Relaxed surfaces of Ge3Hf2ZrTeSb2 (P4/nmm)

Miller indices refer to the conventional cell with roughly a = 3.8 Å, c = 25.8 Å. A slab's termination, or an adsorbate's site, needn't be the most stable one. Unless it was free, the lattice is the bulk crystal's, which may come from another functional.

A (001) slab (6 Ge, 4 Hf, 4 Sb, 2 Te and 2 Zr atoms), relaxed in r2SCAN+rVV10:
18
Lattice="3.8168 0 0 0 3.8168 0 0 0 38.6789" pbc="T T F"
Te 0.954 0.954 7.371
Hf 2.863 2.863 8.65
Ge 2.863 0.954 10.771
Ge 0.954 2.863 10.771
Zr 0.954 0.954 12.908
Sb 2.863 2.863 14.123
Sb 0.954 0.954 16.039
Hf 2.863 2.863 17.218
Ge 2.863 0.954 19.339
Ge 0.954 2.863 19.339
Hf 0.954 0.954 21.461
Sb 2.863 2.863 22.64
Sb 0.954 0.954 24.556
Zr 2.863 2.863 25.771
Ge 2.863 0.954 27.908
Ge 0.954 2.863 27.908
Hf 0.954 0.954 30.029
Te 2.863 2.863 31.308

A (103) slab (18 Ge, 12 Hf, 12 Sb, 6 Te and 6 Zr atoms), relaxed in r2SCAN+rVV10:
54
Lattice="3.8168 0 0 0 28.2106 0 0 0 24.5744" pbc="T T F"
Te 0.954 22.47 7.266
Sb 0.954 3.682 7.633
Sb 0.954 13.084 7.601
Ge 0.954 18.566 7.863
Ge 0.954 27.665 7.945
Ge 0.954 8.997 7.963
Hf 2.863 20.7 8.69
Zr 2.863 1.593 8.825
Hf 2.863 11.065 8.847
Zr 0.954 15.93 8.79
Hf 0.954 6.432 8.928
Hf 0.954 25.116 8.949
Ge 2.863 17.922 9.516
Ge 2.863 8.375 9.624
Ge 2.863 27.093 9.616
Sb 2.863 13.965 9.898
Sb 2.863 4.471 9.956
Te 2.863 23.344 10.122
Te 0.954 20.748 10.932
Sb 0.954 1.873 11.03
Sb 0.954 11.319 11.02
Ge 0.954 16.981 11.386
Ge 0.954 7.537 11.484
Ge 0.954 26.275 11.524
Zr 0.954 14.231 12.23
Hf 2.863 18.923 12.231
Zr 2.863 0.037 12.344
Hf 0.954 4.768 12.263
Hf 2.863 9.5 12.312
Hf 0.954 23.555 12.343
Ge 2.863 6.73 13.09
Ge 2.863 16.203 13.05
Ge 2.863 25.497 13.188
Sb 2.863 12.395 13.544
Sb 2.863 2.949 13.555
Te 2.863 21.731 13.642
Te 0.954 19.134 14.452
Sb 0.954 9.797 14.619
Sb 0.954 0.303 14.677
Ge 0.954 5.893 14.95
Ge 0.954 15.386 14.959
Ge 0.954 24.556 15.059
Hf 2.863 7.836 15.647
Hf 2.863 17.362 15.626
Hf 0.954 3.203 15.727
Zr 0.954 12.675 15.749
Zr 2.863 26.548 15.784
Hf 0.954 21.779 15.885
Ge 2.863 5.271 16.612
Ge 2.863 14.813 16.63
Ge 2.863 23.912 16.711
Sb 2.863 10.586 16.941
Sb 2.863 1.184 16.973
Te 2.863 20.008 17.308

A (113) slab (24 Ge, 16 Hf, 16 Sb, 8 Te and 8 Zr atoms), relaxed in r2SCAN+rVV10:
72
Lattice="5.3978 0 0 2.6989 27.0238 0 0 0 25.3116" pbc="T T F"
Sb 2.701 7.653 7.512
Te 2.662 25.629 7.464
Sb 5.368 16.616 7.653
Ge 3.604 1.906 7.835
Ge 4.585 19.325 7.891
Ge 2.67 10.312 7.964
Hf 5.344 26.406 8.231
Hf 5.394 8.355 8.434
Zr 2.686 17.348 8.373
Sb 2.649 4.214 9.293
Zr 5.354 3.292 9.494
Te 2.696 22.237 9.456
Sb 5.351 13.378 9.624
Hf 5.421 21.221 9.715
Hf 2.665 12.377 9.787
Ge 1.3 0.889 10.04
Ge 4.058 0.844 10.111
Te 5.381 24.292 10.144
Sb 5.424 6.274 10.231
Ge 1.285 9.964 10.22
Ge 4.086 9.975 10.207
Ge 3.985 18.892 10.328
Ge 6.784 18.918 10.256
Sb 2.732 15.324 10.4
Hf 2.676 25.421 10.526
Hf 2.712 7.507 10.627
Zr 5.407 16.456 10.77
Zr 2.674 2.517 11.956
Hf 5.384 11.577 12.118
Hf 2.711 20.555 12.142
Sb 5.36 3.603 12.368
Ge 1.3 0.053 12.471
Te 5.406 21.604 12.53
Ge 4.031 0.021 12.611
Sb 2.681 12.658 12.614
Sb 2.716 5.471 12.698
Ge 1.378 9.064 12.654
Ge 4.02 9.065 12.658
Ge 6.764 18.108 12.701
Ge 4.097 18.076 12.84
Te 2.691 23.549 12.782
Sb 5.436 14.525 12.943
Hf 5.412 6.551 13.194
Hf 5.385 24.598 13.169
Zr 2.724 15.612 13.355
Zr 5.389 1.673 14.542
Hf 2.686 10.621 14.685
Hf 5.421 19.732 14.786
Sb 2.665 2.805 14.912
Ge 4.112 26.261 14.984
Ge 1.311 8.154 15.105
Ge 4.112 8.165 15.092
Sb 5.372 11.855 15.081
Ge 6.71 26.234 15.056
Ge 6.737 17.284 15.201
Te 2.716 20.861 15.167
Ge 4.098 17.24 15.272
Hf 2.733 5.751 15.525
Hf 2.676 23.932 15.597
Sb 5.444 4.751 15.687
Zr 5.441 14.837 15.818
Te 5.401 22.916 15.855
Sb 2.749 13.914 16.019
Zr 2.712 0.781 16.938
Hf 5.401 9.774 16.878
Hf 2.753 18.747 17.081
Ge 2.728 7.817 17.347
Ge 3.512 25.827 17.421
Ge 1.794 16.222 17.477
Sb 5.427 1.513 17.659
Sb 2.697 10.476 17.8
Te 5.434 19.524 17.847

A (111) slab (24 Ge, 16 Hf, 16 Sb, 8 Te and 8 Zr atoms), relaxed in r2SCAN+rVV10:
72
Lattice="5.3978 0 0 2.6989 25.9232 0 0 0 25.2934" pbc="T T F"
Sb 2.699 15.184 7.329
Ge 1.356 3.472 7.761
Ge 4.042 3.472 7.761
Sb 5.398 17.903 7.785
Hf 5.398 14.898 7.982
Te 2.699 23.914 8.191
Te 2.699 0.186 8.395
Sb 5.398 6.147 8.44
Zr 2.699 18.58 8.404
Ge 1.334 12.404 8.731
Ge 4.064 12.404 8.731
Hf 5.398 22.971 8.712
Hf 5.398 1.267 8.795
Zr 2.699 5.54 9.1
Sb 2.699 8.893 9.335
Ge 4.044 20.742 9.573
Ge 6.752 20.742 9.573
Hf 5.398 10.169 9.74
Ge 1.344 3.284 10.324
Ge 4.054 3.284 10.324
Hf 2.699 14.352 10.343
Sb 5.398 15.417 10.655
Sb 2.699 17.329 10.901
Zr 5.398 18.474 10.872
Hf 2.699 22.768 11.14
Ge 1.331 12.066 11.332
Ge 4.067 12.066 11.332
Te 5.398 23.904 11.271
Te 2.699 25.886 11.328
Hf 2.699 1.079 11.401
Zr 5.398 5.406 11.634
Sb 2.699 6.658 11.711
Sb 5.398 8.503 12.051
Hf 2.699 9.727 12.196
Ge 4.051 20.542 12.291
Ge 6.744 20.542 12.291
Ge 1.352 3.133 13.003
Ge 4.046 3.133 13.003
Hf 5.398 13.949 13.097
Sb 2.699 15.172 13.242
Sb 5.398 17.017 13.582
Zr 2.699 18.269 13.66
Hf 5.398 22.596 13.893
Ge 1.368 11.61 13.961
Ge 4.03 11.61 13.961
Te 2.699 23.712 13.965
Te 5.398 25.695 14.022
Hf 5.398 0.907 14.154
Zr 2.699 5.202 14.422
Sb 5.398 6.346 14.393
Sb 2.699 8.258 14.639
Hf 5.398 9.323 14.951
Ge 4.043 20.391 14.97
Ge 6.752 20.391 14.97
Hf 2.699 13.507 15.554
Ge 1.345 2.933 15.72
Ge 4.053 2.933 15.72
Sb 5.398 14.782 15.959
Zr 5.398 18.135 16.194
Hf 2.699 22.408 16.499
Hf 2.699 0.705 16.581
Ge 1.365 11.271 16.563
Ge 4.033 11.271 16.563
Zr 5.398 5.095 16.889
Sb 2.699 17.528 16.853
Te 5.398 23.489 16.898
Te 2.699 25.685 17.103
Hf 2.699 8.777 17.311
Sb 2.699 5.772 17.509
Ge 4.055 20.204 17.532
Ge 6.741 20.204 17.532
Sb 5.398 8.491 17.965

A (110) slab (24 Ge, 16 Hf, 16 Sb, 8 Te and 8 Zr atoms), relaxed in r2SCAN+rVV10:
72
Lattice="5.3978 0 0 0 25.7823 0 0 0 25.7956" pbc="T T F"
Ge 1.849 4.508 7.861
Ge 1.349 12.891 7.863
Ge 0.85 21.275 7.861
Te 0.006 1.149 8.516
Sb 2.832 7.242 8.488
Sb 5.264 18.54 8.488
Te 2.693 24.634 8.516
Sb 5.344 9.893 8.602
Sb 2.753 15.889 8.602
Zr 0.132 6.441 8.95
Zr 2.567 19.342 8.95
Hf 2.727 2.144 8.998
Hf 2.654 10.769 9.017
Hf 0.045 15.013 9.017
Hf 5.37 23.638 8.998
Ge 4.048 12.891 10.149
Ge 4.102 4.27 10.163
Ge 3.995 21.512 10.163
Ge 1.33 4.248 10.316
Ge 1.369 21.535 10.316
Ge 1.349 12.891 10.375
Te 2.708 0.997 11.546
Hf 0.012 2.123 11.523
Zr 2.754 6.434 11.523
Hf 0.011 10.709 11.547
Hf 2.688 15.074 11.547
Zr 5.343 19.349 11.523
Hf 2.686 23.659 11.523
Te 5.388 24.786 11.546
Sb 0.069 7.617 11.556
Sb 2.699 9.544 11.568
Sb 0 16.239 11.568
Sb 2.629 18.165 11.556
Ge 4.098 4.281 12.809
Ge 4.048 12.891 12.776
Ge 3.999 21.501 12.809
Ge 1.399 4.281 12.987
Ge 1.349 12.891 13.02
Ge 1.3 21.501 12.987
Te 0.009 0.997 14.249
Sb 2.768 7.617 14.239
Sb 0 9.544 14.228
Hf 2.71 10.709 14.249
Hf 5.387 15.074 14.249
Sb 2.699 16.239 14.228
Sb 5.328 18.165 14.239
Te 2.69 24.786 14.249
Hf 2.711 2.123 14.272
Zr 0.055 6.434 14.273
Zr 2.644 19.349 14.273
Hf 5.385 23.659 14.272
Ge 4.048 12.891 15.421
Ge 4.029 4.248 15.479
Ge 4.068 21.535 15.479
Ge 1.403 4.27 15.633
Ge 1.349 12.891 15.646
Ge 1.296 21.512 15.633
Hf 0.028 2.144 16.798
Zr 2.831 6.441 16.846
Hf 5.352 10.769 16.778
Hf 2.744 15.013 16.778
Zr 5.266 19.342 16.846
Hf 2.671 23.638 16.798
Sb 2.645 9.893 17.194
Sb 0.054 15.889 17.194
Te 2.705 1.149 17.279
Sb 0.133 7.242 17.308
Sb 2.566 18.54 17.308
Te 5.392 24.634 17.279
Ge 4.548 4.508 17.935
Ge 4.048 12.891 17.933
Ge 3.549 21.275 17.935

A (113) slab (24 Ge, 16 Hf, 16 Sb, 8 Te and 8 Zr atoms), relaxed in r2SCAN+rVV10:
72
Lattice="5.3978 0 0 2.6989 27.0238 0 0 0 24.0344" pbc="T T F"
Sb 5.398 12.538 7.192
Te 2.699 22.206 7.462
Zr 5.398 3.255 7.647
Sb 2.699 4.306 7.633
Hf 2.699 12.241 7.792
Hf 5.398 21.217 7.814
Ge 1.328 0.769 8.174
Ge 4.07 0.769 8.174
Ge 1.358 9.751 8.195
Ge 4.04 9.751 8.195
Te 5.398 24.349 8.157
Sb 5.398 6.451 8.314
Sb 2.699 15.25 8.343
Ge 4.051 18.834 8.262
Ge 6.744 18.834 8.262
Hf 2.699 25.374 8.786
Hf 2.699 7.354 8.892
Zr 5.398 16.387 8.883
Zr 2.699 2.517 10.051
Hf 5.398 11.496 10.09
Hf 2.699 20.523 10.131
Sb 5.398 3.64 10.398
Sb 2.699 12.631 10.505
Te 5.398 21.603 10.509
Ge 1.327 0.049 10.658
Ge 4.071 0.049 10.658
Ge 1.363 9.086 10.746
Ge 4.035 9.086 10.746
Ge 4.067 18.083 10.76
Ge 6.729 18.083 10.76
Sb 2.699 5.442 11.019
Sb 5.398 14.433 11.025
Te 2.699 23.541 10.963
Hf 5.398 24.639 11.239
Hf 5.398 6.619 11.263
Zr 2.699 15.6 11.38
Zr 5.398 1.72 12.655
Hf 2.699 10.701 12.771
Hf 5.398 19.705 12.796
Sb 2.699 2.887 13.009
Sb 5.398 11.878 13.016
Te 2.699 20.803 13.071
Ge 1.336 8.234 13.288
Ge 4.062 8.234 13.288
Ge 4.067 26.261 13.274
Ge 6.729 26.261 13.274
Ge 4.026 17.271 13.377
Ge 6.77 17.271 13.377
Sb 5.398 4.689 13.53
Te 5.398 22.741 13.525
Sb 2.699 13.68 13.636
Hf 2.699 5.824 13.945
Hf 2.699 23.821 13.903
Zr 5.398 14.803 13.983
Hf 5.398 9.966 15.142
Zr 2.699 0.933 15.152
Hf 2.699 18.97 15.248
Sb 5.398 2.07 15.691
Sb 2.699 10.869 15.721
Ge 1.341 7.57 15.839
Ge 4.057 7.57 15.839
Ge 4.051 25.51 15.773
Ge 6.744 25.51 15.773
Ge 4.026 16.552 15.86
Ge 6.769 16.552 15.86
Te 5.398 19.995 15.877
Hf 5.398 5.08 16.243
Hf 5.398 23.127 16.221
Sb 5.398 13.014 16.401
Zr 2.699 14.066 16.387
Te 2.699 22.138 16.572
Sb 2.699 4.783 16.842

A (112) slab (24 Ge, 16 Hf, 16 Sb, 8 Te and 8 Zr atoms), relaxed in r2SCAN+rVV10:
72
Lattice="5.3978 0 0 0 26.3413 0 0 0 25.5665" pbc="T T F"
Sb 2.695 6.181 7.454
Zr 5.395 5.5 7.862
Ge 2.706 11.874 7.976
Sb 0.001 8.63 8.074
Te 5.395 23.835 8.219
Ge 1.34 3.031 8.48
Ge 4.049 3.028 8.508
Sb 2.689 14.478 8.624
Hf 2.699 9.269 8.682
Hf 2.696 22.878 8.651
Te 2.695 25.997 8.757
Hf 5.394 0.685 9.31
Hf 5.388 13.639 9.258
Ge 1.37 20.528 9.27
Ge 4.035 20.527 9.297
Sb 0.003 16.955 9.707
Zr 2.701 18.185 10.119
Ge 1.289 11.31 10.156
Ge 4.107 11.308 10.16
Zr 2.695 4.917 10.256
Sb 5.394 6.004 10.572
Ge 1.327 2.525 11.035
Hf 0.003 22.359 11.012
Ge 4.063 2.523 11.051
Sb 2.699 7.857 11.102
Hf 0 9.009 11.126
Te 2.7 23.45 11.311
Te 5.396 25.398 11.632
Hf 2.698 13.305 11.65
Hf 2.697 0.155 11.819
Sb 5.395 14.582 11.845
Ge 1.371 20 11.845
Ge 4.031 19.999 11.855
Sb 2.701 16.39 12.364
Zr 0.003 17.597 12.648
Ge 1.372 10.958 12.781
Ge 4.026 10.959 12.785
Zr 5.395 4.32 12.919
Sb 2.697 5.527 13.202
Ge 1.366 1.918 13.712
Ge 4.027 1.917 13.722
Sb 0.002 7.335 13.721
Hf 2.701 21.762 13.748
Hf 2.7 8.612 13.916
Te 0.002 22.86 13.935
Te 2.697 24.809 14.256
Hf 0 12.908 14.441
Sb 2.699 14.06 14.465
Ge 1.335 19.394 14.515
Ge 4.071 19.391 14.531
Hf 5.395 25.899 14.555
Sb 0.004 15.913 14.994
Zr 2.703 17 15.311
Zr 2.697 3.732 15.448
Ge 1.29 10.609 15.406
Ge 4.109 10.607 15.411
Sb 5.395 4.962 15.86
Ge 1.363 1.389 16.269
Ge 4.028 1.389 16.297
Hf 0.01 8.278 16.308
Hf 0.003 21.232 16.257
Te 2.703 22.262 16.809
Sb 2.709 7.439 16.943
Hf 2.698 12.648 16.885
Hf 2.702 25.38 16.915
Ge 1.349 18.889 17.059
Ge 4.057 18.886 17.086
Te 0.003 24.423 17.348
Sb 5.397 13.286 17.492
Ge 2.692 10.043 17.591
Zr 0.003 16.417 17.704
Sb 2.703 15.736 18.113

A (112) slab (24 Ge, 16 Hf, 16 Sb, 8 Te and 8 Zr atoms), relaxed in r2SCAN+rVV10:
72
Lattice="5.3978 0 0 0 26.3413 0 0 0 25.1355" pbc="T T F"
Te 0 0.58 7.083
Sb 0 15.388 7.705
Hf 2.699 1.316 7.869
Hf 2.699 14.509 8.085
Ge 1.376 20.805 8.135
Ge 4.022 20.805 8.135
Sb 2.699 17.803 8.36
Sb 2.699 6.582 8.482
Zr 0 5.553 8.585
Ge 1.394 12.054 8.7
Ge 4.004 12.054 8.7
Zr 0 18.534 8.859
Sb 0 8.807 9.064
Ge 1.348 3.176 9.261
Ge 4.049 3.176 9.261
Te 0 23.712 9.501
Hf 2.699 9.73 9.554
Hf 2.699 22.647 9.712
Te 2.699 25.823 9.916
Hf 0 0.734 10.167
Hf 0 13.929 10.359
Ge 1.342 20.382 10.669
Ge 4.056 20.382 10.669
Sb 2.699 15.039 10.766
Zr 2.699 5.002 11.075
Sb 0 16.869 11.213
Sb 0 6.167 11.296
Ge 1.355 11.557 11.254
Ge 4.043 11.557 11.254
Zr 2.699 18.028 11.433
Ge 1.341 2.591 11.848
Ge 4.057 2.591 11.848
Sb 2.699 8 11.808
Hf 0 9.159 12.001
Hf 0 22.287 12.255
Te 2.699 23.39 12.516
Te 0 25.421 12.619
Hf 2.699 0.183 12.88
Hf 2.699 13.311 13.135
Sb 0 14.47 13.327
Ge 1.358 19.879 13.287
Ge 4.04 19.879 13.287
Zr 0 4.442 13.702
Sb 2.699 16.303 13.839
Sb 2.699 5.601 13.922
Ge 1.344 10.913 13.882
Ge 4.053 10.913 13.882
Zr 0 17.468 14.061
Sb 0 7.431 14.369
Ge 1.357 2.088 14.466
Ge 4.041 2.088 14.466
Hf 2.699 8.541 14.776
Hf 2.699 21.736 14.969
Te 0 22.988 15.219
Hf 0 26.164 15.423
Hf 0 12.739 15.582
Te 2.699 25.099 15.635
Ge 1.35 19.294 15.874
Ge 4.047 19.294 15.874
Sb 2.699 13.663 16.072
Zr 2.699 3.936 16.276
Ge 1.305 10.416 16.435
Ge 4.093 10.416 16.435
Zr 2.699 16.917 16.55
Sb 0 15.888 16.653
Sb 0 4.667 16.776
Ge 1.323 1.665 17.001
Ge 4.075 1.665 17.001
Hf 0 7.961 17.05
Hf 0 21.154 17.267
Sb 2.699 7.082 17.431
Te 2.699 21.89 18.053

A (110) slab (24 Ge, 16 Hf, 16 Sb, 8 Te and 8 Zr atoms), relaxed in r2SCAN+rVV10 with the first 36 atoms held:
72
Lattice="5.3978 0 0 0 25.7823 0 0 0 24.4461" pbc="T T F"
Te 0 1.052 10.199
Hf 2.699 2.186 10.199
Zr 0 6.458 10.199
Sb 2.699 7.659 10.199
Sb 0 9.599 10.199
Hf 2.699 10.761 10.199
Hf 0 15.021 10.199
Sb 2.699 16.184 10.199
Sb 0 18.123 10.199
Zr 2.699 19.324 10.199
Hf 0 23.597 10.199
Te 2.699 24.731 10.199
Ge 1.349 4.317 11.548
Ge 4.048 4.317 11.548
Ge 1.349 12.891 11.548
Ge 4.048 12.891 11.548
Ge 1.349 21.465 11.548
Ge 4.048 21.465 11.548
Te 2.699 1.052 12.898
Hf 0 2.186 12.898
Zr 2.699 6.458 12.898
Sb 0 7.659 12.898
Sb 2.699 9.599 12.898
Hf 0 10.761 12.898
Hf 2.699 15.021 12.898
Sb 0 16.184 12.898
Sb 2.699 18.123 12.898
Zr 0 19.324 12.898
Hf 2.699 23.597 12.898
Te 0 24.731 12.898
Ge 1.349 4.317 14.247
Ge 4.048 4.317 14.247
Ge 1.349 12.891 14.247
Ge 4.048 12.891 14.247
Ge 1.349 21.465 14.247
Ge 4.048 21.465 14.247
Sb 2.699 10.309 7.092
Sb 0 15.473 7.092
Te 2.699 1.185 7.182
Te 0 24.597 7.182
Sb 0 7.539 7.261
Sb 2.699 18.243 7.261
Hf 0 2.129 7.726
Zr 2.699 6.508 7.674
Hf 0 10.634 7.672
Hf 2.699 15.148 7.672
Zr 0 19.274 7.674
Hf 2.699 23.653 7.726
Ge 1.356 4.292 8.763
Ge 4.042 4.292 8.763
Ge 1.349 12.891 8.817
Ge 4.048 12.891 8.817
Ge 1.343 21.49 8.763
Ge 4.055 21.49 8.763
Hf 2.699 2.178 15.532
Zr 0 6.471 15.515
Hf 2.699 10.812 15.515
Hf 0 14.97 15.515
Zr 2.699 19.312 15.515
Hf 0 23.604 15.532
Sb 0 9.722 15.715
Sb 2.699 16.061 15.715
Te 0 1.07 15.852
Te 2.699 24.713 15.852
Sb 2.699 7.045 16.197
Sb 0 18.738 16.197
Ge 1.343 4.314 16.802
Ge 4.055 4.314 16.802
Ge 1.349 12.891 16.78
Ge 4.048 12.891 16.78
Ge 1.356 21.468 16.802
Ge 4.042 21.468 16.802

A (102) slab (18 Ge, 12 Hf, 12 Sb, 6 Te and 6 Zr atoms), relaxed in r2SCAN+rVV10:
54
Lattice="3.8168 0 0 0 26.8887 0 0 0 27.1203" pbc="T T F"
Sb 0.954 7.183 7.617
Te 0.954 24.804 8.424
Ge 0.954 3.101 8.506
Hf 0.954 9.965 8.651
Ge 2.863 11.975 9.045
Zr 2.863 5.299 9.112
Ge 0.954 21.007 9.468
Hf 0.954 0.701 9.799
Sb 2.863 8.251 9.911
Sb 0.954 15.533 9.871
Hf 2.863 23.213 10.048
Ge 2.863 2.738 10.243
Zr 0.954 18.501 10.702
Ge 0.954 11.552 10.804
Ge 2.863 20.562 11.188
Te 2.863 25.993 11.176
Sb 0.954 5.862 11.278
Hf 2.863 13.644 11.319
Sb 2.863 16.671 12.028
Hf 0.954 8.901 12.138
Ge 0.954 2.172 12.222
Te 0.954 23.529 12.269
Ge 2.863 10.981 12.675
Zr 2.863 4.219 12.803
Ge 0.954 19.864 13.151
Hf 0.954 26.473 13.353
Sb 0.954 14.218 13.493
Sb 2.863 7.252 13.627
Hf 2.863 21.887 13.767
Ge 2.863 1.606 13.97
Zr 0.954 17.252 14.317
Ge 0.954 10.49 14.445
Ge 2.863 19.299 14.899
Te 2.863 24.83 14.851
Hf 2.863 12.57 14.983
Sb 0.954 4.8 15.092
Hf 0.954 7.827 15.801
Sb 2.863 15.608 15.843
Ge 0.954 0.909 15.932
Te 0.954 22.366 15.944
Ge 2.863 9.919 16.316
Zr 2.863 2.97 16.418
Ge 0.954 18.733 16.877
Hf 0.954 25.146 17.072
Sb 2.863 5.937 17.25
Sb 0.954 13.219 17.21
Hf 2.863 20.77 17.321
Ge 2.863 0.464 17.652
Zr 0.954 16.171 18.008
Ge 0.954 9.496 18.075
Hf 2.863 11.506 18.47
Ge 2.863 18.37 18.614
Te 2.863 23.555 18.696
Sb 2.863 14.287 19.504
